Relaxed surfaces of NbO2 (P21/c)

Miller indices refer to the conventional cell with roughly a = 8.8 Å, b = 4.9 Å, c = 5.7 Å, beta = 121.1°. A slab's termination, or an adsorbate's site, needn't be the most stable one. Unless it was free, the lattice is the bulk crystal's, which may come from another functional.

A (010) slab (18 Nb and 36 O atoms), relaxed in r2SCAN+rVV10:
54
Lattice="5.7146 0 0 1.2014 7.5166 0 0 0 29.1588" pbc="T T F"
O 2.064 1.263 7.103
O 5.664 3.386 7.54
O 4.114 5.833 7.544
Nb 2.776 0.096 8.457
Nb 1.421 2.42 8.509
Nb 5.31 4.868 8.599
O 5.77 6.81 9.186
O 1.509 4.361 9.309
O 3.165 1.882 9.394
O 2.871 6.823 9.827
O 5.907 1.796 9.858
O 4.269 4.248 10.038
Nb 6.815 7.454 10.834
Nb 2.513 5.133 10.92
Nb 4.27 2.306 11.011
O 2.56 3.226 11.825
O 3.954 0.547 11.916
O 6.578 5.615 11.885
O 1.111 0.648 12.301
O 5.386 3.193 12.403
O 3.79 5.657 12.382
Nb 1.453 2.382 13.282
Nb 2.699 0.059 13.413
Nb 5.369 4.978 13.382
O 1.342 4.269 14.293
O 3.031 1.828 14.41
O 5.632 6.698 14.355
O 5.888 1.828 14.749
O 2.775 6.698 14.804
O 4.2 4.269 14.866
Nb 5.556 0.059 15.746
Nb 2.512 4.978 15.777
Nb 4.31 2.382 15.876
O 2.529 3.193 16.756
O 0.933 5.657 16.777
O 3.968 0.648 16.857
O 1.097 0.547 17.242
O 5.418 3.226 17.334
O 3.72 5.615 17.274
Nb 1.413 2.306 18.148
Nb 5.371 5.133 18.239
Nb 3.958 7.454 18.325
O 1.412 4.248 19.121
O 3.05 1.796 19.3
O 5.728 6.823 19.332
O 0.308 1.882 19.765
O 4.366 4.361 19.85
O 2.913 6.81 19.973
Nb 4.278 2.42 20.65
Nb 2.453 4.868 20.56
Nb 5.634 0.096 20.702
O 2.806 3.386 21.619
O 1.257 5.833 21.614
O 4.921 1.263 22.056

A (001) slab (18 Nb and 36 O atoms), relaxed in r2SCAN+rVV10:
54
Lattice="4.9037 0 0 0 8.7674 0 0 0 29.2553" pbc="T T F"
O 2.244 8.674 7.239
O 1.668 2.877 7.542
O 1.841 5.874 7.494
Nb 2.462 1.315 8.502
Nb 2.26 4.372 8.496
Nb 2.348 7.402 8.726
O 3.598 2.961 9.203
O 3.538 5.829 9.388
O 3.686 8.722 9.428
O 1.114 1.437 9.893
O 1.023 4.422 9.916
O 0.959 7.314 10.004
Nb 4.798 2.836 10.87
Nb 4.869 0.208 11.048
Nb 4.767 5.722 10.988
O 3.703 4.395 11.903
O 3.844 7.298 11.875
O 3.673 1.502 11.984
O 1.393 0.012 12.433
O 1.225 2.973 12.352
O 1.319 5.899 12.36
Nb 2.408 7.253 13.337
Nb 2.328 4.297 13.425
Nb 2.295 1.651 13.479
O 3.339 0.026 14.335
O 3.413 5.851 14.367
O 3.468 2.955 14.491
O 1.017 7.341 14.764
O 0.887 1.503 14.92
O 0.961 4.444 14.889
Nb 4.78 5.999 15.83
Nb 4.747 8.644 15.776
Nb 4.86 3.043 15.918
O 3.845 1.517 16.822
O 3.771 4.397 16.895
O 3.677 7.323 16.904
O 1.221 0.026 17.271
O 1.393 2.998 17.38
O 1.251 5.901 17.352
Nb 2.417 1.32 18.207
Nb 2.315 4.573 18.267
Nb 2.346 7.46 18.385
O 3.41 2.982 19.252
O 3.474 5.873 19.339
O 3.566 0.091 19.363
O 1.234 1.573 19.827
O 1.086 4.467 19.867
O 1.147 7.334 20.052
Nb 4.8 2.894 20.529
Nb 0.01 0.214 20.753
Nb 4.711 5.924 20.76
O 4.12 7.419 21.713
O 4.293 4.422 21.762
O 4.696 1.622 22.016

A (100) slab (12 Nb and 24 O atoms), relaxed in r2SCAN+rVV10 with the first 12 atoms held:
36
Lattice="4.9037 0 0 0 5.7146 0 0 0 28.7327" pbc="T T F"
O 3.412 2.609 12.394
O 3.944 5.467 12.394
Nb 2.487 0.88 13.211
Nb 4.868 3.737 13.211
O 1.06 2.199 13.826
O 1.392 5.056 13.826
O 3.496 1.194 14.907
O 3.859 4.051 14.907
Nb 0 2.403 15.65
Nb 2.452 5.26 15.65
O 1.044 0.755 16.393
O 1.407 3.612 16.393
O 3.547 0.095 7.41
O 3.808 2.952 7.41
Nb 4.699 1.24 8.263
Nb 2.657 4.097 8.263
O 1.36 2.557 8.655
O 1.092 5.414 8.655
O 3.766 1.361 10.032
O 3.59 4.218 10.032
Nb 2.335 2.713 10.52
Nb 0.117 5.571 10.52
O 1.45 0.928 11.39
O 1.002 3.785 11.39
O 3.844 2.378 17.42
O 3.511 5.235 17.42
Nb 4.805 0.627 18.307
Nb 2.55 3.484 18.307
O 1.298 1.99 18.786
O 1.154 4.847 18.786
O 3.807 0.78 20.147
O 3.549 3.637 20.147
Nb 2.242 2.099 20.557
Nb 0.21 4.957 20.557
O 1.352 0.39 21.418
O 1.1 3.247 21.418

A (011) slab (18 Nb and 36 O atoms), relaxed in r2SCAN+rVV10:
54
Lattice="7.5301 0 0 -3.425 8.0707 0 0 0 24.7853" pbc="T T F"
O 0.045 0.023 7.647
O 6.347 2.624 7.647
O 5.248 5.358 7.592
O 3.811 3.222 8.678
O -0.845 7.498 8.676
O 5.047 0.489 8.768
O 1.345 2.161 8.767
Nb 5.734 3.983 8.789
O 0.072 4.779 8.836
O 2.894 5.942 8.836
Nb -2.766 6.733 8.789
Nb 3.195 1.325 8.942
Nb 6.961 1.323 8.885
Nb 1.974 4.145 9.135
Nb 0.992 6.576 9.135
O 6.318 2.683 10.31
O 5.248 5.36 10.288
O -3.35 8.036 10.311
O 3.195 1.325 10.795
O 2.068 3.92 11.003
O 0.897 6.801 11.003
Nb 3.776 0.169 12.392
O 5.748 0.795 12.393
O 0.644 1.855 12.393
Nb 2.616 2.481 12.393
Nb 6.301 2.787 12.393
O 4.412 3.446 12.392
O -0.312 4.572 12.392
Nb 1.483 5.36 12.393
Nb 5.249 5.36 12.393
O 3.279 6.149 12.393
O -1.445 7.275 12.394
Nb -3.335 7.934 12.392
O 2.07 3.92 13.783
O 0.899 6.801 13.782
O 3.197 1.325 13.991
O 6.317 2.684 14.474
O 5.249 5.361 14.497
O -3.351 8.038 14.475
Nb 1.975 4.145 15.65
Nb 0.993 6.576 15.65
Nb 3.197 1.325 15.843
Nb 6.961 1.327 15.9
O 0.073 4.778 15.95
O 2.895 5.942 15.949
O 5.047 0.489 16.018
O 1.345 2.161 16.017
Nb 5.733 3.988 15.996
Nb -2.767 6.738 15.996
O 3.812 3.223 16.109
O -0.844 7.499 16.107
O 0.045 0.026 17.138
O 6.347 2.627 17.138
O 5.249 5.362 17.193
